Relaxed structures from a DFT study of these cases:
- an O vacancy near the interface of amorphous SiO2 on amorphous InGaZnO4
- an O vacancy with added F near the interface of amorphous SiO2 on amorphous InGaZnO4

They can include metastable forms and reference structures, such as a clean host or a free molecule. Learned potentials proposed many of the starting structures, and made any amorphous part.

A periodic cell (FGa20In20O149Si35Zn20, charge +1), relaxed in r2SCAN:
245
Lattice="11 0 0 0 11 0 0 0 26.3236" pbc="T T T"
Zn 9.865 2.141 0.148
O 4.569 2.677 0.202
O 6.508 4.429 0.163
O 7.696 9.851 0.188
Si 9.379 9.969 0.159
O 6.987 1.784 0.523
Zn 0.295 5.858 0.572
O 1.488 7.546 0.552
Ga 6.407 0.077 0.743
O 9.83 0.386 0.651
F 2.222 2.647 0.724
O 2.455 10.709 0.906
In 5.315 5.934 0.969
O 6.6 7.511 1.121
O 9.388 5.968 1.183
O 9.989 8.888 1.233
O 9.236 3.177 1.756
In 8.515 7.562 2.007
Ga 0.825 8.62 2.035
O 0.932 4.816 2.193
In 1.991 1.042 2.348
O 6.013 10.724 2.49
Zn 7.862 2.252 2.643
O 4.376 5.335 2.672
Ga 10.615 3.636 2.807
Zn 4.566 9.389 2.797
O 2.677 8.447 2.905
Zn 2.655 4.354 2.95
O 6.053 2.8 3.104
O 0.743 10.256 3.107
O 10.88 7.469 3.217
O 0.44 2.047 3.271
O 3.092 2.567 3.537
O 3.533 10.938 3.538
Ga 5.652 4.442 3.817
O 8.053 8.535 3.766
Zn 7.429 10.325 3.838
O 7.033 5.644 3.911
Zn 3.607 7.014 3.896
O 8.506 0.93 4.009
In 5.115 1.226 4.08
Zn 0.565 5.923 4.143
Ga 2.183 9.846 4.222
O 5.079 8.197 4.348
O 10.266 4.426 4.499
In 10.552 0.645 4.574
O 2.435 5.658 4.59
In 9.844 8.204 4.872
Zn 6.784 7.354 4.984
Ga 2.555 2.133 5.284
O 6.239 10.896 5.312
O 1.651 0.538 5.42
O 4.767 4.561 5.444
In 8.352 4.836 5.389
O 7.14 3.174 5.663
O 10.463 9.896 5.739
O 2.527 8.961 5.751
O 8.595 6.859 5.888
O 4.252 1.831 5.953
O 0.197 6.934 6.048
Zn 5.073 9.334 6.026
In 7.859 1.271 6.298
O 10.014 1.822 6.276
O 1.829 3.505 6.323
Ga 3.123 4.938 6.256
Zn 10.835 3.583 6.38
Ga 1.735 7.632 6.719
Ga 5.614 3.545 6.813
O 6.251 7.954 6.966
O 9.438 4.724 7.296
O 2.913 6.393 7.326
In 1.988 10.518 7.301
Ga 9.939 6.577 7.48
O 8.119 10.568 7.516
Zn 9.991 9.92 7.642
O 4.211 10.129 7.575
Ga 4.512 0.941 7.737
O 6.107 1.835 7.663
O 6.58 4.946 7.727
O 3.964 3.943 7.898
Ga 7.525 8.871 7.93
O 2.742 1.277 8.214
O 9.241 8.149 8.205
O 1.544 8.653 8.281
Zn 10.309 1.661 8.378
Zn 5.737 6.622 8.447
O 0.302 0.024 8.473
O 8.474 2.238 8.468
Ga 2.373 3.043 8.467
Ga 7.941 4.029 8.649
O 0.532 3.247 8.748
O 0.359 6.161 8.731
Ga 6.84 1.451 9.414
In 2.296 6.914 9.437
O 4.337 7.602 9.46
Ga 10.768 4.691 9.65
O 6.854 9.051 9.645
O 5.029 0.67 9.713
In 4.763 9.572 9.815
Zn 4.84 4.082 9.882
O 8.942 4.946 9.924
O 6.617 3.287 9.953
Zn 0.909 9.641 10.043
O 3.13 3.025 10.247
O 6.29 6.114 10.462
O 3.488 5.536 10.597
O 2.831 10.109 10.758
O 7.667 0.679 10.856
O 10.307 10.342 10.867
In 3.136 1.117 10.999
In 8.358 9.632 10.973
O 1.401 7.978 11.095
O 0.544 4.979 11.303
Ga 7.936 5.845 11.257
O 9.756 2.517 11.409
Ga 4.783 6.7 11.363
Zn 2.353 4.236 11.548
O 8.968 7.312 11.677
Ga 10.574 0.908 11.848
In 7.73 2.618 11.85
O 1.272 1.623 11.969
O 4.778 8.499 12.016
O 5.693 2.502 12.355
In 0.154 6.905 12.363
Zn 10.564 3.838 12.594
O 7.622 4.62 12.595
In 2.706 8.929 12.747
O 7.606 9.482 12.904
O 3.593 1.097 13.072
O 4.587 5.702 13.075
O 9.923 0.063 13.422
O 2.212 6.859 13.393
Si 5.101 1.522 13.542
O 2.462 4.16 13.471
Ga 5.775 9.184 13.529
O 5.932 0.126 13.644
O 10.243 5.497 13.629
Zn 8.536 7.883 13.581
O 10.435 8.399 13.694
O 1.381 10.189 13.736
Zn 7.906 0.192 13.885
In 5.974 4.196 13.918
Si 3.134 5.612 13.9
In 1.899 2.021 14.019
O 8.218 2.111 14.039
O 10.861 2.694 14.126
Si 10.852 9.9 14.139
O 6.623 7.697 14.366
O 4.091 9.201 14.49
O 5.098 2.512 14.792
Si 9.483 2.568 14.983
Si 9.79 5.47 15.184
O 8.671 6.66 15.386
O 9.125 4.047 15.548
O 3.474 5.632 15.477
O 6.399 5.263 15.554
Si 7.013 6.71 15.609
O 10.411 10.038 15.707
O 2.079 2.003 16.004
O 0.085 5.732 16.096
Si 4.073 9.675 16.063
O 9.761 1.566 16.215
O 5.41 10.564 16.248
O 7.922 10.794 16.357
O 2.772 10.514 16.48
Si 9.53 0.023 16.632
Si 3.636 5.094 17.003
O 6.67 7.407 17.02
O 4.436 3.718 17.06
O 4.233 8.432 17.065
Si 6.546 0.17 17.199
Si 2.481 0.98 17.156
O 6.333 1.76 17.386
O 2.134 4.921 17.596
Si 0.634 5.52 17.593
Si 4.991 2.509 17.946
Si 5.278 7.487 17.853
O 3.805 1.406 18.013
O 4.485 6.093 17.959
O 1.295 0.833 18.248
O 9.891 10.769 18.172
O 0.648 6.994 18.267
O 10.637 4.545 18.413
O 6.569 10.483 18.662
Si 10.916 0.68 19.051
O 10.137 2.08 19.256
O 5.751 8.061 19.298
O 5.407 3.09 19.412
O 2.663 8.201 19.535
Si 10.409 3.597 19.698
Si 1.269 7.384 19.692
Si 5.954 9.584 19.852
O 4.449 10.023 20.296
O 3.196 3.881 20.542
O 1.574 6.035 20.52
O 0.253 8.342 20.508
O 0.185 10.99 20.478
O 0.716 3.559 20.635
O 9.193 4.165 20.614
Si 4.794 3.854 20.682
O 5.241 5.411 20.829
Si 3.384 8.922 20.803
Si 1.86 4.564 21.098
O 6.858 9.692 21.178
Si 0.633 9.699 21.322
O 2.227 9.685 21.637
O 4.065 7.744 21.699
O 5.194 3.086 22.047
Si 5.027 6.489 22.014
Si 8.914 3.968 22.194
O 7.8 2.818 22.375
O 6.488 7.039 22.369
O 6.16 0.758 22.695
O 1.953 4.744 22.709
O 10.889 9.7 22.737
Si 6.837 10.289 22.7
Si 6.35 2.337 22.878
O 8.376 5.334 22.891
O 10.293 3.626 22.966
O 8.935 7.932 22.982
O 8.397 10.505 23.121
Si 7.817 6.803 23.219
O 4.381 5.701 23.313
Si 9.503 9.383 23.456
O 6.099 9.34 23.758
Si 2.93 5.234 23.874
O 6.139 2.722 24.448
Si 10.473 3.71 24.581
O 2.306 6.513 24.668
O 7.428 6.785 24.826
O 3.068 3.945 24.889
O 9.809 9.392 25.039
O 3.123 1.057 25.095
O 8.925 3.348 25.161
O 10.635 5.248 25.161
O 2.8 9.22 25.158
O 0.417 2.642 25.287
In 6.181 8.464 25.561
Si 3.159 2.563 25.704
Si 2.676 7.687 25.729
In 8.461 5.229 25.857
Si 3.314 10.605 25.883
Si 6.108 2.896 26.036
O 4.227 7.341 26.208
O 4.928 10.333 26.204

A periodic cell (FGa20In20O149Si35Zn20, charge +1), relaxed in HSE06:
245
Lattice="11 0 0 0 11 0 0 0 26.3236" pbc="T T T"
O 6.472 4.432 0.024
O 4.382 2.702 0.071
Si 9.341 10.025 0.102
O 7.656 9.921 0.195
O 9.843 0.479 0.401
O 6.868 1.824 0.358
O 1.462 7.615 0.515
Zn 8.931 2.076 0.551
Zn 0.271 5.931 0.638
Ga 6.316 0.132 0.727
In 5.248 5.914 0.799
F 2.173 2.755 0.864
O 2.469 10.769 0.928
O 9.313 6.016 1.045
O 6.506 7.524 1.064
O 9.942 8.993 1.233
In 8.44 7.622 1.856
Ga 0.799 8.665 2.011
O 8.93 3.192 2.147
O 0.81 4.803 2.24
In 1.93 1.085 2.338
O 5.961 10.75 2.472
O 4.323 5.359 2.556
Zn 4.505 9.413 2.766
Ga 10.519 3.615 2.877
Zn 2.597 4.346 2.884
O 2.636 8.471 2.887
O 5.897 2.803 3.145
O 0.712 10.268 3.112
O 10.871 7.473 3.161
O 0.326 2.008 3.261
Zn 7.766 2.441 3.429
O 3.469 10.954 3.532
O 2.979 2.581 3.57
O 8.034 8.52 3.676
Ga 5.532 4.493 3.753
Zn 3.571 7.015 3.813
Zn 7.327 10.286 3.856
O 6.959 5.615 3.956
In 5.023 1.198 4.089
Zn 0.532 5.921 4.124
O 8.485 0.81 4.229
Ga 2.148 9.847 4.214
O 5.038 8.195 4.312
In 10.561 0.621 4.642
O 10.211 4.446 4.559
O 2.418 5.661 4.554
In 9.814 8.199 4.79
Zn 6.75 7.372 4.914
Ga 2.514 2.151 5.316
O 6.128 10.864 5.306
O 1.637 0.546 5.447
O 4.724 4.549 5.421
In 8.283 4.895 5.446
O 7.199 3.104 5.559
O 2.523 8.977 5.744
O 10.499 9.829 5.723
O 8.567 6.915 5.859
O 4.228 1.868 5.962
O 0.174 6.948 6.022
Zn 5.006 9.305 6.023
Ga 3.092 4.957 6.227
O 10.039 1.815 6.325
O 1.804 3.532 6.348
In 7.878 1.239 6.377
Zn 10.793 3.603 6.382
Ga 5.573 3.502 6.746
Ga 1.714 7.642 6.688
O 6.219 7.948 6.972
O 9.402 4.758 7.299
O 2.888 6.403 7.301
In 1.962 10.516 7.312
Ga 9.938 6.595 7.461
O 8.133 10.51 7.476
O 6.088 1.833 7.634
O 6.583 4.899 7.623
Zn 9.997 9.856 7.614
O 4.173 10.137 7.59
Ga 4.479 0.946 7.729
O 3.95 3.94 7.89
Ga 7.504 8.848 7.932
O 2.707 1.291 8.178
O 9.209 8.119 8.224
O 1.513 8.647 8.256
Zn 10.304 1.655 8.401
Ga 2.341 3.054 8.446
Zn 5.704 6.606 8.402
O 8.44 2.23 8.46
O 0.272 10.989 8.481
Ga 7.911 4.025 8.632
O 0.35 6.158 8.713
O 0.503 3.255 8.761
Ga 6.769 1.497 9.423
In 2.265 6.939 9.418
O 4.308 7.617 9.449
Ga 10.741 4.707 9.644
O 6.829 9.114 9.636
O 4.989 0.693 9.691
Zn 4.779 4.07 9.843
In 4.726 9.588 9.788
O 6.576 3.322 9.927
O 8.913 4.926 9.911
Zn 0.862 9.656 10.058
O 3.076 3.02 10.237
O 6.279 6.147 10.413
O 3.46 5.551 10.562
O 7.621 0.734 10.842
O 2.814 10.128 10.753
O 10.261 10.381 10.892
In 3.094 1.129 11.015
In 8.305 9.725 10.963
O 1.362 7.988 11.083
Ga 7.913 5.849 11.226
O 0.502 4.999 11.302
Ga 4.763 6.718 11.313
O 9.738 2.518 11.447
Zn 2.318 4.269 11.521
O 8.96 7.279 11.688
Ga 10.557 0.92 11.907
In 7.721 2.631 11.859
O 1.255 1.62 12.007
O 4.748 8.503 12.002
O 5.689 2.51 12.328
In 0.114 6.923 12.364
Zn 10.54 3.862 12.612
O 7.587 4.629 12.565
In 2.686 8.923 12.732
O 7.58 9.507 12.88
O 4.562 5.715 13.039
O 3.582 1.142 13.065
O 2.45 4.183 13.446
O 2.195 6.873 13.36
O 9.91 0.058 13.465
Si 5.098 1.544 13.518
Ga 5.752 9.2 13.505
O 5.915 0.145 13.636
Zn 8.508 7.899 13.554
O 10.27 5.511 13.675
O 10.403 8.402 13.713
O 1.362 10.151 13.728
Zn 7.887 0.192 13.945
In 5.948 4.226 13.884
Si 3.117 5.634 13.87
In 1.902 2.08 14.027
O 8.221 2.116 14.037
O 10.853 2.707 14.133
Si 10.843 9.89 14.163
O 6.613 7.724 14.349
O 4.077 9.231 14.467
O 5.103 2.544 14.755
Si 9.475 2.579 14.985
Si 9.77 5.482 15.213
O 3.436 5.664 15.447
O 8.645 6.666 15.376
O 9.107 4.054 15.55
O 6.373 5.288 15.51
Si 6.994 6.726 15.584
O 10.429 10.049 15.737
O 2.053 2.002 16.002
Si 4.066 9.689 16.042
O 9.76 1.585 16.22
O 0.013 5.746 16.187
O 5.421 10.546 16.239
O 7.934 10.818 16.331
O 2.782 10.538 16.48
Si 9.541 0.046 16.641
O 4.404 3.737 16.983
Si 3.607 5.114 16.966
O 6.646 7.413 16.993
O 4.203 8.43 17.02
Si 6.55 0.188 17.169
Si 2.474 0.995 17.158
O 6.316 1.776 17.32
O 2.115 4.92 17.573
Si 0.62 5.52 17.655
Si 5.252 7.499 17.815
Si 4.984 2.545 17.874
O 4.461 6.106 17.921
O 3.802 1.446 17.99
O 9.88 10.817 18.186
O 1.298 0.84 18.26
O 0.68 6.986 18.334
O 10.66 4.55 18.527
O 6.601 10.524 18.636
Si 10.933 0.677 19.084
O 5.738 8.103 19.239
O 5.436 3.176 19.299
O 10.185 2.082 19.364
O 2.708 8.216 19.558
Si 1.347 7.358 19.741
Si 10.466 3.596 19.813
Si 5.964 9.615 19.802
O 4.469 10.085 20.24
O 1.724 5.997 20.513
O 0.21 10.921 20.474
O 3.26 3.781 20.601
Si 4.859 3.878 20.617
O 0.336 8.276 20.602
O 0.786 3.556 20.721
O 9.295 4.165 20.795
O 5.186 5.46 20.761
Si 3.444 8.97 20.795
Si 1.961 4.539 21.144
O 6.868 9.681 21.126
Si 0.692 9.67 21.359
O 2.288 9.706 21.65
O 4.216 7.843 21.673
O 5.428 3.11 21.905
Si 5.095 6.527 21.968
O 6.628 6.906 22.274
Si 9.056 3.9 22.371
O 7.965 2.734 22.527
Si 6.882 10.261 22.649
O 6.229 0.74 22.679
O 2.053 4.769 22.741
Si 6.442 2.317 22.847
O 10.949 9.676 22.776
O 9.019 7.858 22.949
O 8.45 10.441 23.035
O 10.425 3.538 23.138
O 8.488 5.243 23.15
Si 7.88 6.766 23.24
O 4.437 5.817 23.288
Si 9.538 9.327 23.431
O 6.166 9.283 23.694
Si 2.983 5.393 23.885
O 6.112 2.774 24.359
O 2.297 6.728 24.515
Si 10.829 3.675 24.711
O 7.447 6.815 24.824
O 1.154 2.835 25.04
O 3.197 4.26 25.03
O 9.735 9.325 25.028
O 3.011 1.138 25.08
O 2.741 9.339 25.147
O 10.85 5.227 25.21
O 9.38 3.261 25.45
In 6.135 8.516 25.535
Si 2.777 2.722 25.59
In 8.533 5.173 25.688
Si 2.633 7.803 25.672
Si 5.892 2.93 25.932
Si 3.262 10.729 25.857
O 4.888 10.397 26.135
O 4.175 7.412 26.156

A periodic cell (Ga20In20O150Si35Zn20), relaxed in r2SCAN:
245
Lattice="11 0 0 0 11 0 0 0 26.3236" pbc="T T T"
O 4.442 2.689 0.138
O 6.529 4.422 0.055
Si 9.349 10.031 0.121
O 7.66 9.921 0.203
O 6.926 1.802 0.323
O 9.867 0.481 0.441
O 1.481 7.578 0.481
Zn 8.965 2.08 0.597
Ga 6.319 0.141 0.742
Zn 0.298 5.924 0.664
In 5.276 5.891 0.826
O 2.253 10.556 0.89
O 2.135 2.74 0.957
O 9.345 6 1.077
O 6.505 7.529 1.126
O 9.971 8.988 1.225
In 8.476 7.616 1.889
Ga 0.862 8.719 1.958
In 1.894 1.09 2.225
O 8.979 3.206 2.173
Zn 2.676 4.038 2.317
O 0.865 4.86 2.3
O 4.237 5.332 2.544
O 6.002 10.788 2.494
Zn 4.546 9.417 2.708
O 2.669 8.48 2.842
Ga 10.572 3.638 2.915
O 5.936 2.838 3.108
O 10.927 7.5 3.137
O 0.702 10.285 3.137
O 0.404 2.063 3.361
O 3.473 10.968 3.408
Zn 7.789 2.467 3.451
O 3.09 2.602 3.586
Ga 5.495 4.5 3.743
O 8.07 8.555 3.689
Zn 3.6 7.009 3.75
O 6.93 5.638 3.919
Zn 7.335 10.302 3.882
In 4.99 1.24 4.044
Zn 0.651 5.937 4.061
O 8.505 0.826 4.237
Ga 2.192 9.873 4.176
O 5.072 8.214 4.255
O 10.238 4.509 4.57
In 10.595 0.622 4.655
In 9.873 8.201 4.791
O 2.396 6.069 4.886
Zn 6.761 7.405 4.894
Ga 2.51 2.202 5.279
O 6.104 10.893 5.298
O 1.692 0.56 5.446
O 4.719 4.571 5.419
In 8.279 4.935 5.43
O 7.207 3.119 5.551
O 2.612 9.006 5.711
O 10.529 9.843 5.761
O 8.543 6.956 5.859
O 4.23 1.895 5.978
Zn 4.973 9.316 5.978
O 0.16 6.98 6.068
O 10.061 1.841 6.332
Ga 3.126 4.989 6.281
In 7.885 1.236 6.371
O 1.812 3.57 6.356
Zn 10.796 3.64 6.362
Ga 1.838 7.55 6.538
Ga 5.574 3.487 6.725
O 6.176 7.948 6.947
O 9.393 4.772 7.305
In 1.97 10.487 7.288
O 2.982 6.408 7.423
Ga 9.965 6.613 7.492
O 8.136 10.496 7.475
O 6.109 1.823 7.633
O 6.571 4.907 7.612
Zn 10.006 9.827 7.638
O 4.2 10.139 7.595
Ga 4.48 0.957 7.713
O 3.976 3.926 7.9
Ga 7.485 8.826 7.9
O 2.708 1.274 8.229
O 1.512 8.611 8.171
O 9.189 8.114 8.272
Zn 10.319 1.651 8.374
Ga 2.346 3.054 8.438
Zn 5.634 6.597 8.355
O 8.457 2.231 8.465
O 0.28 10.986 8.484
Ga 7.92 4.037 8.61
O 0.338 6.14 8.749
O 0.508 3.238 8.777
Ga 6.794 1.483 9.417
In 2.251 6.96 9.398
O 4.32 7.627 9.475
O 6.823 9.091 9.616
O 5.002 0.712 9.703
Ga 10.736 4.679 9.663
Zn 4.799 4.105 9.842
In 4.739 9.604 9.769
O 6.587 3.318 9.923
O 8.906 4.917 9.929
Zn 0.876 9.657 10
O 3.09 3.052 10.236
O 6.255 6.111 10.407
O 3.443 5.566 10.575
O 2.804 10.123 10.729
O 7.641 0.714 10.853
In 8.328 9.662 10.924
O 10.28 10.353 10.882
In 3.091 1.136 10.951
O 1.349 8.012 11.072
Ga 7.896 5.859 11.218
O 0.5 4.995 11.32
Ga 4.751 6.737 11.299
O 9.742 2.539 11.426
Zn 2.322 4.273 11.524
O 8.94 7.309 11.668
Ga 10.547 0.922 11.848
In 7.716 2.663 11.824
O 1.244 1.629 11.967
O 4.75 8.521 12.005
O 5.682 2.523 12.331
In 0.113 6.928 12.348
Zn 10.544 3.864 12.618
O 7.591 4.654 12.583
In 2.678 8.952 12.705
O 7.574 9.504 12.859
O 3.573 1.112 13.029
O 4.554 5.734 13.048
O 9.903 0.084 13.434
O 2.176 6.888 13.363
Si 5.076 1.54 13.506
O 2.437 4.186 13.453
Ga 5.744 9.207 13.503
O 5.909 0.147 13.637
Zn 8.501 7.908 13.551
O 10.252 5.524 13.67
O 10.396 8.419 13.697
O 1.359 10.192 13.729
Zn 7.887 0.217 13.82
In 5.927 4.223 13.879
Si 3.102 5.645 13.869
In 1.889 2.046 13.996
O 8.197 2.13 14.027
O 10.842 2.711 14.139
Si 10.832 9.914 14.14
O 6.604 7.728 14.343
O 4.061 9.229 14.472
O 5.051 2.535 14.753
Si 9.454 2.583 14.98
Si 9.756 5.488 15.209
O 8.636 6.677 15.389
O 9.086 4.06 15.547
O 6.358 5.287 15.518
O 3.42 5.681 15.453
Si 6.978 6.731 15.583
O 10.418 10.064 15.717
O 2.051 2.026 15.985
Si 4.043 9.692 16.045
O 9.727 1.59 16.222
O 0.008 5.737 16.185
O 5.402 10.546 16.245
O 7.92 10.786 16.364
O 2.759 10.55 16.48
Si 9.523 0.043 16.635
O 4.415 3.746 16.972
Si 3.6 5.114 16.965
O 6.618 7.427 16.989
O 4.17 8.44 17.042
Si 2.466 1.018 17.146
Si 6.538 0.18 17.175
O 6.321 1.776 17.305
O 2.111 4.897 17.579
Si 0.615 5.498 17.653
Si 5.229 7.505 17.825
Si 4.993 2.551 17.862
O 4.445 6.105 17.936
O 3.802 1.456 17.982
O 9.89 10.805 18.178
O 1.287 0.888 18.253
O 0.674 6.961 18.345
O 10.655 4.525 18.524
O 6.558 10.536 18.659
Si 10.925 0.686 19.077
O 5.456 3.182 19.288
O 5.724 8.098 19.254
O 10.141 2.072 19.372
O 2.7 8.161 19.592
Si 10.458 3.583 19.821
Si 1.317 7.332 19.766
Si 5.934 9.613 19.824
O 4.432 10.061 20.266
O 3.258 3.818 20.521
O 0.224 10.93 20.464
Si 4.859 3.885 20.6
O 1.643 5.978 20.577
O 0.3 8.282 20.589
O 0.79 3.504 20.715
O 9.303 4.186 20.803
O 5.213 5.462 20.773
Si 3.424 8.931 20.83
Si 1.953 4.504 21.151
O 6.831 9.681 21.157
Si 0.671 9.669 21.357
O 4.196 7.81 21.718
O 2.263 9.674 21.672
O 5.38 3.096 21.899
Si 5.094 6.5 22.007
O 6.615 6.924 22.316
Si 9.044 3.909 22.38
O 7.937 2.749 22.497
O 6.199 0.753 22.704
O 2.099 4.663 22.75
Si 6.845 10.269 22.683
O 10.916 9.697 22.766
Si 6.416 2.335 22.854
O 9.007 7.867 22.968
O 10.414 3.542 23.138
O 8.417 10.451 23.056
O 8.473 5.247 23.169
O 4.458 5.744 23.311
Si 7.872 6.772 23.28
Si 9.517 9.342 23.444
O 6.123 9.305 23.739
Si 3.001 5.307 23.916
O 6.111 2.823 24.359
O 2.303 6.67 24.479
Si 10.834 3.635 24.72
O 7.453 6.824 24.867
O 1.15 2.776 24.996
O 9.744 9.349 25.034
O 3.186 4.221 25.104
O 2.788 9.271 25.083
O 3.019 1.089 25.201
O 10.86 5.19 25.242
O 9.37 3.218 25.441
Si 2.649 7.744 25.637
In 6.118 8.507 25.584
Si 2.728 2.683 25.727
In 8.557 5.151 25.719
Si 5.926 2.926 25.95
Si 3.2 10.64 25.904
O 4.194 7.355 26.129
O 4.83 10.331 26.284
